Relaxed point defects in Cd2SSe (Pmc21)

Each is one defect in a periodic cell, named by the atoms that it adds and removes. Nearby atoms may have rearranged, and its site needn't be the most stable one. Unless it was free, the lattice is the bulk crystal's, which may come from another functional.

One S vacancy (Cd24S11Se12, charge +2), relaxed in r2SCAN+rVV10:
47
Lattice="0 7.3243 -6.89 0 7.3243 6.89 12.6868 0 0" pbc="T T T"
S 4.242 9.858 -4.35
S 8.443 9.856 -4.351
Se 2.109 6.039 -4.313
Se 10.569 6.037 -4.314
Se 6.338 6.134 -4.287
Cd 6.342 8.664 -3.567
Cd 4.269 4.782 -3.406
Cd 8.407 4.783 -3.406
Cd 12.682 4.824 -3.364
Cd 2.664 8.314 -3.289
Cd 10.025 8.314 -3.292
Se 2.193 1.19 -0.9
Se 6.341 1.216 -0.863
Se 10.489 1.19 -0.903
S 4.239 4.894 -0.88
S 8.451 4.895 -0.88
Se 6.344 8.555 -0.931
S 0.001 4.912 -0.827
Se 2.117 8.567 -0.796
Se 10.573 8.572 -0.798
S 0.002 12.214 -0.774
S 4.252 12.187 -0.815
S 8.441 12.188 -0.815
Cd 12.684 2.456 -0.642
Cd 2.149 6.027 -0.073
Cd 10.542 6.031 -0.075
Cd 6.345 6.068 -0.087
Cd 2.161 13.352 -0.05
Cd 10.532 13.355 -0.05
Cd 4.267 2.545 -0.001
Cd 8.415 2.546 -0.002
Cd 6.347 13.381 -0.021
Cd 0.003 9.841 0.09
Cd 4.286 9.827 0.071
Cd 8.401 9.829 0.07
Se 6.344 6.085 2.544
Se 2.177 6.06 2.561
Se 10.508 6.06 2.558
S -0.001 9.76 2.636
S 4.271 9.768 2.585
S 8.415 9.769 2.584
Cd 2.181 8.596 3.316
Cd 10.505 8.596 3.314
Cd 6.343 8.557 3.401
Cd 4.29 4.85 3.577
Cd 8.396 4.847 3.576
Cd -0.001 5.418 3.709

One S vacancy (Cd24S11Se12, charge -2), relaxed in r2SCAN+rVV10:
47
Lattice="0 7.3243 -6.89 0 7.3243 6.89 12.6868 0 0" pbc="T T T"
Se 6.353 6.059 -4.318
Se 10.602 6.184 -4.306
S 4.285 9.78 -4.28
S 8.471 9.774 -4.324
Se 2.041 6.378 -4.199
Cd 10.991 8.923 -4.075
Cd 6.387 8.595 -3.514
Cd 8.535 4.81 -3.438
Cd 0.019 4.852 -3.367
Cd 4.118 4.961 -3.39
Cd 1.878 9.107 -3.387
Se 10.661 8.552 -1.179
Se 10.451 1.167 -1.025
Se 6.258 1.243 -0.895
S 8.481 4.883 -0.879
S 8.448 12.178 -0.921
S 12.677 12.172 -0.856
S 0.01 4.719 -0.804
S 4.216 4.862 -0.832
Se 6.319 8.574 -0.845
S 4.17 12.222 -0.805
Se 1.862 1.333 -0.711
Se 2.132 8.474 -0.744
Cd 6.345 6.038 -0.072
Cd 10.65 6.096 -0.111
Cd 8.573 9.766 -0.1
Cd 6.345 13.361 -0.093
Cd 10.573 13.354 -0.07
Cd 8.423 2.485 0.025
Cd 2.03 13.435 0.027
Cd 4.107 2.468 0.073
Cd 2.07 5.974 0.051
Cd 4.184 9.844 0.133
Cd 12.668 9.799 0.06
Cd 12.298 2.481 0.546
Se 10.871 5.856 2.54
S 8.511 9.758 2.477
Se 6.395 6.131 2.59
S 12.643 9.79 2.605
Se 2.087 6.084 2.692
S 4.154 9.845 2.691
Cd 10.575 8.394 3.255
Cd 6.35 8.684 3.334
Cd 8.591 4.852 3.393
Cd 0.368 4.08 3.503
Cd 4.254 4.832 3.504
Cd 2.031 8.598 3.512

One Se vacancy (Cd24S12Se11, charge +2), relaxed in r2SCAN+rVV10:
47
Lattice="0 7.3243 -6.89 0 7.3243 6.89 12.6868 0 0" pbc="T T T"
Se 6.401 6.095 -4.324
Se 10.517 6.095 -4.324
S 0.015 9.737 -4.308
S 4.209 9.736 -4.308
S 8.456 9.835 -4.286
Se 2.113 6.065 -4.249
Cd 6.384 8.584 -3.54
Cd 10.528 8.583 -3.54
Cd 4.321 4.837 -3.436
Cd 8.46 4.772 -3.373
Cd 12.594 4.83 -3.44
Cd 2.112 8.595 -3.449
S 4.26 4.839 -0.871
S 12.657 4.84 -0.874
S 8.461 4.868 -0.852
Se 6.361 8.571 -0.902
Se 10.557 8.575 -0.902
S 8.462 12.196 -0.921
Se 2.11 1.197 -0.824
Se 6.358 1.236 -0.831
Se 10.553 1.236 -0.831
Se 2.115 8.616 -0.798
S 4.243 12.202 -0.794
S 12.679 12.205 -0.796
Cd 2.115 6.053 -0.708
Cd 6.366 6.072 -0.129
Cd 10.555 6.076 -0.129
Cd 6.403 13.383 -0.055
Cd 10.521 13.383 -0.054
Cd 4.243 2.481 0.048
Cd 12.665 2.485 0.049
Cd 8.458 9.853 0.032
Cd 2.119 13.338 -0.013
Cd 8.456 2.526 0.081
Cd 4.293 9.809 0.07
Cd 12.627 9.814 0.068
Se 6.301 6.148 2.522
Se 10.617 6.147 2.522
S 4.281 9.765 2.596
S 8.461 9.763 2.562
S 12.64 9.76 2.593
Cd 8.46 4.904 3.43
Cd 6.398 8.618 3.455
Cd 10.525 8.616 3.453
Cd 2.118 9.137 3.574
Cd 4.692 4.548 3.697
Cd 12.234 4.552 3.694

One Se vacancy (Cd24S12Se11, charge -2), relaxed in r2SCAN+rVV10:
47
Lattice="0 7.3243 -6.89 0 7.3243 6.89 12.6868 0 0" pbc="T T T"
Se 10.63 6.067 -4.423
Se 2.073 6.096 -4.271
S 0.012 9.839 -4.267
S 8.45 9.759 -4.311
Se 6.26 6.177 -4.234
S 4.123 10.105 -4.15
Cd 0.005 4.602 -3.495
Cd 2.127 8.639 -3.453
Cd 10.617 8.593 -3.528
Cd 6.209 8.772 -3.507
Cd 8.459 4.91 -3.443
Cd 4.154 4.802 -3.277
S 0.116 12.166 -1.157
S 12.529 4.793 -0.995
Se 10.538 1.203 -0.932
S 8.388 4.883 -0.878
Se 6.331 8.575 -0.851
Se 10.605 8.581 -0.867
Se 2.085 1.249 -0.793
Se 6.256 1.259 -0.83
Se 2.136 8.334 -0.787
S 4.211 12.154 -0.815
S 8.448 12.226 -0.846
S 4.069 4.942 -0.73
Cd 10.719 13.293 -0.222
Cd 10.53 6.044 -0.058
Cd 8.434 2.488 0.02
Cd 6.259 6.044 -0.039
Cd 8.466 9.841 0.041
Cd 0.129 9.875 -0.007
Cd 2.085 13.353 -0.03
Cd 6.288 13.369 -0.014
Cd 12.63 2.493 0.078
Cd 4.155 9.799 0.096
Cd 4.147 2.573 0.192
Cd 1.823 5.867 0.446
S 0.272 9.547 2.542
Se 6.333 6.07 2.611
Se 10.66 6.052 2.594
S 4.251 9.777 2.646
S 8.525 9.815 2.6
Cd 0.576 5.116 2.802
Cd 10.712 8.614 3.277
Cd 6.395 8.605 3.368
Cd 8.493 4.826 3.484
Cd 3.788 5.452 3.527
Cd 2.537 7.934 3.477

One interstitial S atom (Cd24S13Se12, charge -2), loosely relaxed in r2SCAN+rVV10:
49
Lattice="0 7.3243 -6.89 0 7.3243 6.89 12.6868 0 0" pbc="T T T"
Se 2.247 5.993 -4.399
Se 6.213 5.972 -4.403
Se 10.578 6.182 -4.442
S 4.23 9.768 -4.336
S 0.353 9.539 -4.104
S 8.091 9.523 -4.1
Cd 10.567 8.782 -3.693
Cd 8.451 4.992 -3.45
Cd 0.018 4.995 -3.444
Cd 4.224 4.62 -3.345
Cd 2.366 8.395 -3.341
Cd 6.079 8.371 -3.344
Se 10.575 8.436 -0.999
S 8.474 12.121 -1.005
S 12.676 12.122 -1.003
Se 2.007 1.245 -0.864
Se 6.446 1.241 -0.866
Se 10.571 1.198 -0.888
S 0.056 4.895 -0.937
S 8.406 4.891 -0.945
S 4.228 12.183 -0.867
S 4.232 4.772 -0.819
Se 2.173 8.504 -0.719
Se 6.283 8.5 -0.723
Cd 10.574 13.319 -0.219
Cd 2.053 13.355 -0.169
Cd 6.406 13.351 -0.172
Cd 8.528 9.767 -0.06
Cd 12.616 9.771 -0.052
Cd 4.228 2.346 0.01
Cd 2.132 5.967 -0.014
Cd 6.335 5.964 -0.014
Cd 10.571 5.943 0.126
Cd 4.23 9.869 0.165
Cd 8.557 2.554 0.254
Cd 12.577 2.561 0.253
S 10.56 3.698 1.572
S 0.084 9.957 2.496
S 8.391 9.951 2.492
Se 2.039 6.002 2.624
Se 6.42 6.006 2.625
Se 10.573 6.657 2.724
S 4.231 9.591 2.678
Cd 8.702 4.711 3.272
Cd 12.434 4.722 3.275
Cd 1.996 8.53 3.38
Cd 6.472 8.538 3.377
Cd 10.583 9.094 3.45
Cd 4.23 4.797 3.475

One interstitial Se atom (Cd24S12Se13, charge -2), loosely relaxed in r2SCAN+rVV10:
49
Lattice="0 7.3243 -6.89 0 7.3243 6.89 12.6868 0 0" pbc="T T T"
Se 10.576 6.166 -4.456
Se 2.261 5.984 -4.399
Se 6.197 5.965 -4.401
S 4.228 9.772 -4.332
S 0.386 9.513 -4.099
S 8.062 9.503 -4.093
Cd 10.568 8.745 -3.695
Cd 0.025 5.01 -3.441
Cd 8.441 5.008 -3.445
Cd 4.223 4.601 -3.336
Cd 2.387 8.378 -3.328
Cd 6.06 8.359 -3.333
Se 10.573 8.472 -1.007
S 8.469 12.13 -0.994
S 12.681 12.131 -0.994
Se 2.037 1.227 -0.887
Se 6.415 1.224 -0.886
Se 10.568 1.215 -0.894
S 0.051 4.889 -0.941
S 8.414 4.888 -0.946
S 4.229 12.172 -0.868
S 4.234 4.775 -0.814
Se 2.176 8.497 -0.709
Se 6.279 8.493 -0.714
Cd 2.064 13.347 -0.159
Cd 6.396 13.344 -0.16
Cd 10.575 13.34 -0.241
Cd 8.511 9.774 -0.058
Cd 12.63 9.778 -0.052
Cd 4.227 2.361 0.025
Cd 2.122 5.957 -0.02
Cd 6.347 5.956 -0.017
Cd 10.575 6.012 0.106
Cd 8.491 2.514 0.24
Cd 12.642 2.516 0.237
Cd 4.23 9.865 0.172
Se 10.565 3.698 1.591
S 0.089 9.974 2.492
S 8.38 9.97 2.489
Se 2.049 6.002 2.618
Se 6.411 6.007 2.621
Se 10.575 6.696 2.724
S 4.23 9.58 2.68
Cd 8.674 4.726 3.302
Cd 12.468 4.732 3.301
Cd 1.986 8.531 3.356
Cd 6.478 8.538 3.357
Cd 10.579 9.123 3.443
Cd 4.231 4.796 3.478

One interstitial Cd atom (Cd25S12Se12, charge +2), relaxed in r2SCAN+rVV10:
49
Lattice="0 7.3243 -6.89 0 7.3243 6.89 12.6868 0 0" pbc="T T T"
Se 2.114 6.126 -4.374
Se 6.334 6.051 -4.27
Se 10.58 6.053 -4.273
S 4.27 9.758 -4.261
S 12.648 9.759 -4.262
S 8.46 9.752 -4.249
Cd 2.116 8.609 -3.525
Cd 6.362 8.555 -3.468
Cd 10.558 8.557 -3.467
Cd 0.062 4.812 -3.446
Cd 4.165 4.81 -3.447
Cd 8.459 4.833 -3.371
Se 2.115 1.174 -0.864
S 0.132 4.774 -0.908
S 4.102 4.773 -0.908
Se 2.113 8.584 -0.89
S 4.27 12.175 -0.883
S 12.652 12.175 -0.884
S 8.46 12.417 -0.873
Se 6.351 1.282 -0.811
Se 10.565 1.283 -0.813
S 8.461 4.915 -0.812
Se 6.434 8.518 -0.783
Se 10.479 8.518 -0.782
Cd 6.149 5.9 -0.201
Cd 10.775 5.9 -0.195
Cd 2.118 6.107 -0.064
Cd 2.117 13.308 -0.113
Cd 4.241 9.813 0.033
Cd 12.671 9.812 0.034
Cd 8.455 10.135 -0.026
Cd 6.279 13.435 -0.014
Cd 10.644 13.436 -0.018
Cd 0.046 2.445 0.101
Cd 4.184 2.444 0.101
Cd 8.458 2.535 0.112
Cd 8.459 7.373 1.176
Se 6.378 6.138 2.519
Se 10.535 6.134 2.522
Se 2.114 6.111 2.567
S 8.459 9.705 2.562
S 0.029 9.775 2.558
S 4.203 9.774 2.557
Cd 2.116 8.615 3.407
Cd 0.063 4.784 3.493
Cd 4.166 4.782 3.493
Cd 8.452 4.76 3.529
Cd 6.239 8.669 3.488
Cd 10.68 8.668 3.486
